Relaxed structures: F-43m ZnSe(100) on Fd-3m ZnAl2O4(100)

2 cells of ZnSe(100) on 1 of ZnAl2O4(100), with [001] along [011]; the film is strained by +1.0% and +1.0% in the plane and −1.0% along its normal. The learned potential PET-MAD placed the film on the substrate, for up to three pairs of terminations. DFT then relaxed up to 6 Å on each side of the interface, with the rest of the substrate held and the rest of the film rigid, and the same atoms of each slab alone.

The interface (18 Al, 36 O, 14 Se and 23 Zn atoms), relaxed in r2SCAN+rVV10:
91
Lattice="5.7 0 0 0 5.7 0 0 0 51.84" pbc="T T F"
O 1.256 3.025 6.565
O 4.095 4.468 7.074
Al 5.627 3.745 7.241
Zn 2.728 3.066 7.706
O 5.605 1.133 8.743
Al 4.187 5.597 8.802
O 2.794 1.261 8.887
O 0.087 4.39 8.899
Al 1.339 0.062 9.113
O 2.712 4.457 9.131
Zn 5.699 2.673 9.95
O 4.083 0.008 10.807
O 1.557 0.072 10.917
Al 2.865 1.448 10.932
Al 2.824 4.289 10.969
O 1.567 2.847 11.077
O 4.112 2.855 11.058
Zn 5.629 0.003 11.978
O 2.85 1.587 12.858
O 2.85 4.113 12.858
Al 1.425 2.85 12.973
Al 4.275 2.85 12.973
O 0 1.587 13.088
O 0 4.113 13.088
Zn 2.85 0 13.981
O 1.263 2.85 14.874
O 4.437 2.85 14.874
Al 0 1.425 14.988
Al 0 4.275 14.988
O 1.263 0 15.103
O 4.437 0 15.103
Zn 2.85 2.85 15.996
O 0 1.263 16.889
O 0 4.437 16.889
Al 1.425 0 17.004
Al 4.275 0 17.004
O 2.85 1.263 17.118
O 2.85 4.437 17.118
Zn 0 2.85 18.011
O 1.587 0 18.904
O 4.113 0 18.904
Al 2.85 1.425 19.019
Al 2.85 4.275 19.019
O 1.587 2.85 19.133
O 4.113 2.85 19.133
Zn 0 0.048 20.012
O 2.851 1.581 20.936
O 2.851 4.128 20.922
Al 1.44 2.845 21.043
Al 4.264 2.858 21.03
O 0.019 4.114 21.066
O 0.002 1.61 21.17
Zn 2.932 0.002 22.088
Al 5.698 4.335 22.875
O 1.255 2.907 22.954
O 4.416 2.935 22.958
Al 5.633 1.47 23.09
O 4.559 5.693 23.085
O 1.285 5.685 23.251
Zn 2.864 2.927 24.252
Al 1.862 0.125 24.96
O 3.107 1.252 25.137
O 2.264 4.266 25.554
Se 0.182 1.68 25.671
Zn 4.02 0.827 26.837
Zn 1.315 3.386 27.001
Se 5.375 4.79 28.198
Se 2.637 1.965 28.454
Zn 1.12 0.455 29.665
Zn 4.099 3.403 29.764
Se 5.485 1.925 31.114
Se 2.599 4.803 31.099
Zn 4.04 0.517 32.496
Zn 1.19 3.367 32.496
Se 2.615 1.942 33.892
Se 5.465 4.792 33.892
Zn 1.19 0.517 35.289
Zn 4.04 3.367 35.289
Se 5.465 1.942 36.686
Se 2.615 4.792 36.686
Zn 4.04 0.517 38.082
Zn 1.19 3.367 38.082
Se 2.615 1.942 39.479
Se 5.465 4.792 39.479
Zn 1.173 0.503 40.869
Zn 4.053 3.384 40.868
Se 5.464 1.945 42.284
Se 2.615 4.794 42.284
Zn 3.686 0.876 43.582
Zn 1.545 3.018 43.583
Se 2.604 1.935 45.3

The strained slab of F-43m ZnSe(100) alone (14 Se and 14 Zn atoms), relaxed in r2SCAN+rVV10:
28
Lattice="5.7 0 0 0 5.7 0 0 0 33.6" pbc="T T F"
Se 5.474 1.94 6.79
Zn 4.399 0.878 8.511
Zn 0.835 3.013 8.512
Se 2.618 1.943 9.812
Se 5.464 4.792 9.81
Zn 1.214 0.493 11.222
Zn 4.022 3.386 11.226
Se 5.467 1.939 12.599
Se 2.616 4.79 12.63
Zn 4.041 0.514 14.006
Zn 1.191 3.364 14.006
Se 2.616 1.939 15.402
Se 5.466 4.789 15.402
Zn 1.191 0.514 16.799
Zn 4.041 3.364 16.799
Se 5.466 1.939 18.195
Se 2.616 4.789 18.195
Zn 4.041 0.514 19.592
Zn 1.191 3.364 19.592
Se 2.616 1.939 20.989
Se 5.466 4.789 20.989
Zn 1.174 0.5 22.379
Zn 4.054 3.381 22.378
Se 5.465 1.942 23.794
Se 2.616 4.791 23.794
Zn 3.687 0.873 25.092
Zn 1.546 3.015 25.093
Se 2.605 1.932 26.809

The interface (18 Al, 36 O, 14 Se and 23 Zn atoms), relaxed in r2SCAN+rVV10:
91
Lattice="5.7 0 0 0 5.7 0 0 0 50.4" pbc="T T F"
O 1.222 3.282 6.709
O 4.199 5.044 7.201
Al 5.586 4.091 7.29
Zn 2.373 2.898 8.097
Al 4.188 5.674 8.923
O 5.65 1.139 9.004
O 2.756 1.27 9.13
O 0.074 4.367 9.064
Al 1.321 0.015 9.35
O 2.735 4.435 9.291
Zn 5.686 2.701 10.132
O 4.08 0.008 10.993
O 1.575 0.033 11.138
Al 2.866 1.433 11.155
Al 2.852 4.278 11.156
O 1.579 2.838 11.264
O 4.114 2.848 11.255
Zn 5.621 0 12.17
O 2.85 1.587 13.054
O 2.85 4.113 13.054
Al 1.425 2.85 13.169
Al 4.275 2.85 13.169
O 0 1.587 13.283
O 0 4.113 13.283
Zn 2.85 0 14.176
O 1.263 2.85 15.07
O 4.437 2.85 15.07
Al 0 1.425 15.184
Al 0 4.275 15.184
O 1.263 0 15.299
O 4.437 0 15.299
Zn 2.85 2.85 16.192
O 0 1.263 17.085
O 0 4.437 17.085
Al 1.425 0 17.199
Al 4.275 0 17.199
O 2.85 1.263 17.314
O 2.85 4.437 17.314
Zn 0 2.85 18.207
O 1.587 0 19.1
O 4.113 0 19.1
Al 2.85 1.425 19.215
Al 2.85 4.275 19.215
O 1.587 2.85 19.329
O 4.113 2.85 19.329
Zn -0.001 5.636 20.217
O 2.854 1.579 21.113
O 2.851 4.116 21.129
Al 1.443 2.85 21.238
Al 4.265 2.854 21.226
O 0.006 1.588 21.251
O 0.011 4.073 21.376
Zn 2.904 0.002 22.277
Al 5.677 1.34 23.043
O 1.273 2.756 23.165
O 4.418 2.764 23.18
O 4.532 5.676 23.247
Al 5.659 4.216 23.328
O 1.269 0.027 23.364
Zn 2.844 2.479 24.389
O 0.187 4.34 25.128
Al 1.497 5.521 25.179
O 2.902 0.822 25.315
Zn 4.398 5.414 25.884
Se 2.841 3.756 26.714
Se 0.267 1.279 26.855
Zn 4.311 2.461 28.195
Zn 1.452 5.312 28.205
Se 2.946 0.993 29.581
Se 0.065 3.866 29.587
Zn 1.517 2.437 30.962
Zn 4.369 5.296 30.988
Se 0.089 1.019 32.364
Se 2.939 3.869 32.364
Zn 4.364 2.444 33.761
Zn 1.514 5.294 33.761
Se 2.939 1.019 35.157
Se 0.089 3.869 35.157
Zn 1.514 2.444 36.554
Zn 4.364 5.294 36.554
Se 0.089 1.019 37.95
Se 2.939 3.869 37.95
Zn 4.364 2.444 39.347
Zn 1.514 5.294 39.347
Se 2.929 1.014 40.745
Se 0.094 3.877 40.743
Zn 1.51 2.446 42.157
Zn 4.36 5.294 42.157
Se 5.627 1.178 43.604
Se 3.097 3.708 43.606
Zn 1.505 5.287 43.712

The strained slab of F-43m ZnSe(100) alone (14 Se and 14 Zn atoms), relaxed in r2SCAN+rVV10:
28
Lattice="5.7 0 0 0 5.7 0 0 0 30.24" pbc="T T F"
Zn 4.367 5.299 6.568
Se 0.252 1.184 6.678
Se 2.782 3.713 6.679
Zn 4.365 2.447 8.124
Zn 1.513 5.296 8.123
Se 2.952 1.008 9.538
Se 0.081 3.882 9.54
Zn 1.519 2.447 10.923
Zn 4.369 5.298 10.942
Se 0.095 1.022 12.324
Se 2.945 3.872 12.324
Zn 4.37 2.446 13.721
Zn 1.519 5.296 13.721
Se 2.945 1.022 15.118
Se 0.095 3.872 15.118
Zn 1.519 2.446 16.514
Zn 4.37 5.296 16.514
Se 0.095 1.022 17.911
Se 2.945 3.872 17.911
Zn 4.37 2.446 19.307
Zn 1.519 5.296 19.307
Se 2.935 1.017 20.706
Se 0.1 3.88 20.704
Zn 1.516 2.449 22.117
Zn 4.365 5.296 22.118
Se 5.632 1.181 23.564
Se 3.103 3.711 23.566
Zn 1.511 5.29 23.672

The interface (18 Al, 36 O, 14 Se and 23 Zn atoms), relaxed in r2SCAN+rVV10:
91
Lattice="5.7 0 0 0 5.7 0 0 0 53.76" pbc="T T F"
O 1.222 3.282 7.427
O 4.199 5.044 7.919
Al 5.586 4.091 8.008
Zn 2.373 2.898 8.815
Al 4.188 5.674 9.641
O 5.65 1.139 9.722
O 2.756 1.27 9.848
O 0.074 4.367 9.783
O 2.735 4.435 10.008
Al 1.321 0.015 10.068
Zn 5.686 2.701 10.85
O 4.08 0.008 11.711
O 1.575 0.033 11.856
Al 2.866 1.433 11.873
Al 2.852 4.278 11.874
O 1.579 2.838 11.981
O 4.114 2.848 11.973
Zn 5.621 0 12.888
O 2.85 1.587 13.772
O 2.85 4.113 13.772
Al 1.425 2.85 13.887
Al 4.275 2.85 13.887
O 0 1.587 14.001
O 0 4.113 14.001
Zn 2.85 0 14.894
O 1.263 2.85 15.787
O 4.437 2.85 15.787
Al 0 1.425 15.902
Al 0 4.275 15.902
O 1.263 0 16.017
O 4.437 0 16.017
Zn 2.85 2.85 16.91
O 0 1.263 17.803
O 0 4.437 17.803
Al 1.425 0 17.917
Al 4.275 0 17.917
O 2.85 1.263 18.032
O 2.85 4.437 18.032
Zn 0 2.85 18.925
O 1.587 0 19.818
O 4.113 0 19.818
Al 2.85 1.425 19.933
Al 2.85 4.275 19.933
O 1.587 2.85 20.047
O 4.113 2.85 20.047
Zn 0.002 5.632 20.934
O 2.853 1.585 21.834
O 2.852 4.108 21.844
Al 4.271 2.847 21.95
O 0.003 1.575 21.981
Al 1.423 2.862 21.955
O 5.684 4.085 22.111
Zn 2.974 5.695 22.942
Al 0.011 1.332 23.787
O 4.423 2.743 23.912
O 1.246 2.77 23.858
O 1.341 5.695 24.049
O 4.534 0.002 24.059
Al 5.632 4.22 24.124
Zn 2.792 2.524 25.052
Al 1.699 5.445 25.805
O 0.332 4.392 25.935
O 1.831 1.342 26.365
Se 3.189 3.995 26.896
Zn 5.305 4.486 27.725
Zn 2.278 2.041 28.11
Se 3.868 0.637 29.286
Se 0.824 3.443 29.476
Zn 2.348 5.006 30.687
Zn 5.051 2.054 30.85
Se 0.878 0.648 32.15
Se 3.669 3.543 32.171
Zn 2.279 2.089 33.551
Zn 5.129 4.939 33.551
Se 3.704 0.664 34.947
Se 0.854 3.514 34.947
Zn 5.129 2.089 36.344
Zn 2.279 4.939 36.344
Se 0.854 0.664 37.74
Se 3.704 3.514 37.74
Zn 2.279 2.089 39.137
Zn 5.129 4.939 39.137
Se 3.704 0.664 40.533
Se 0.854 3.514 40.533
Zn 5.112 2.075 41.924
Zn 2.292 4.956 41.923
Se 0.854 0.666 43.339
Se 3.703 3.516 43.339
Zn 1.924 2.448 44.637
Zn 5.484 4.589 44.638
Se 0.843 3.506 46.354
